Relaxed point defects in CaAl2O4 (P21/m)

Each is one defect in a periodic cell, named by the atoms that it adds and removes. Nearby atoms may have rearranged, and its site needn't be the most stable one. Unless it was free, the lattice is the bulk crystal's, which may come from another functional.

One Ca vacancy (Al32Ca15O64, net moment 1.4 μB), relaxed in r2SCAN:
111
Lattice="-4.1679 7.5231 -6.9105 -4.1679 -7.5231 -6.9105 -19.4543 0 -13.816" pbc="T T T"
O -25.711 0.817 -25.552
Ca -24.307 -2.813 -23.683
Ca -24.403 0.997 -23.699
O -22.966 -0.941 -22.822
Al -21.526 -0.953 -21.618
Al -21.517 2.821 -21.621
O -21.537 -2.83 -21.223
O -21.53 0.94 -21.215
O -22.932 -4.702 -20.227
O -22.925 -0.941 -20.216
O -20.144 -0.934 -20.242
O -22.921 2.821 -20.197
O -20.156 2.821 -20.215
O -22.925 6.583 -20.216
Al -22.909 -6.514 -19.866
Al -22.909 -2.889 -19.866
Al -22.908 0.932 -19.941
Al -22.908 4.711 -19.941
Al -20.157 -2.811 -19.845
Al -20.169 0.936 -19.827
O -18.716 -2.827 -18.64
O -21.543 -2.698 -18.642
O -21.583 0.937 -18.602
O -18.72 0.932 -18.629
O -16.022 0.937 -18.617
O -21.583 4.706 -18.602
O -18.72 4.711 -18.629
Ca -17.376 -4.702 -17.759
Ca -17.376 -0.966 -17.761
Ca -17.375 2.821 -17.767
Ca -20.236 -2.877 -16.789
Ca -20.14 0.932 -16.772
Ca -14.589 0.93 -16.785
O -18.784 -4.702 -15.9
O -15.942 -4.702 -15.926
O -18.798 -0.94 -15.912
O -15.935 -0.938 -15.936
O -13.238 -0.947 -15.918
O -18.801 2.821 -15.926
O -15.934 2.821 -15.939
Al -17.359 -0.928 -14.707
Al -11.797 -0.946 -14.723
Al -17.358 2.821 -14.712
Al -11.796 2.821 -14.72
Al -14.618 -4.702 -14.576
Al -14.605 -0.952 -14.614
Al -14.608 2.821 -14.605
Al -14.605 6.595 -14.614
O -14.59 -6.583 -14.325
O -17.362 -2.821 -14.304
O -14.59 -2.821 -14.325
O -11.81 -2.83 -14.327
O -17.369 0.949 -14.313
O -14.587 0.938 -14.342
O -11.811 0.939 -14.326
O -14.587 4.704 -14.342
O -13.215 -4.702 -13.274
O -10.434 -0.955 -13.336
O -15.976 -0.947 -13.332
O -13.2 -0.943 -13.311
O -15.982 2.821 -13.32
O -13.202 2.821 -13.316
O -10.427 2.821 -13.323
O -13.2 6.585 -13.311
Al -13.183 -6.576 -13.036
Al -13.183 -2.828 -13.036
Al -13.188 0.942 -13.04
Al -13.188 4.7 -13.04
Al -16.001 -2.817 -12.916
Al -10.438 -2.832 -12.931
Al -15.989 0.93 -12.934
Al -10.454 0.931 -12.949
O -9.037 0.813 -11.771
O -9.037 4.83 -11.771
O -11.854 -2.818 -11.706
O -8.993 -2.823 -11.724
O -14.548 0.946 -11.73
O -11.858 0.947 -11.711
O -11.858 4.695 -11.711
Ca -13.208 -0.914 -10.85
Ca -7.638 -0.926 -10.86
Ca -10.421 -2.81 -9.874
Ca -10.328 1.006 -9.89
Ca -10.328 4.636 -9.89
O -9.073 -4.702 -9.011
O -6.211 -4.702 -9.029
O -11.767 -0.943 -9.025
O -9.07 -0.934 -9.007
O -6.206 -0.94 -9.021
O -6.152 2.821 -8.973
O -9.127 2.821 -8.95
Al -7.627 2.821 -7.921
Al -7.629 -0.934 -7.812
Al -4.876 -4.702 -7.693
Al -4.863 -0.946 -7.69
Al -4.855 2.821 -7.67
Al -4.863 6.588 -7.69
O -4.865 -6.579 -7.431
O -7.643 -2.82 -7.415
O -4.865 -2.825 -7.431
O -7.643 0.95 -7.416
O -4.856 0.938 -7.415
O -4.856 4.704 -7.415
O -6.266 -0.926 -6.426
O -6.247 2.821 -6.395
Al -6.286 -2.812 -6.038
Al -6.27 0.952 -6.021
O -4.825 0.942 -4.813
Ca -3.476 2.821 -3.95
Ca -3.47 -0.955 -3.95
O -2.038 -0.941 -2.111
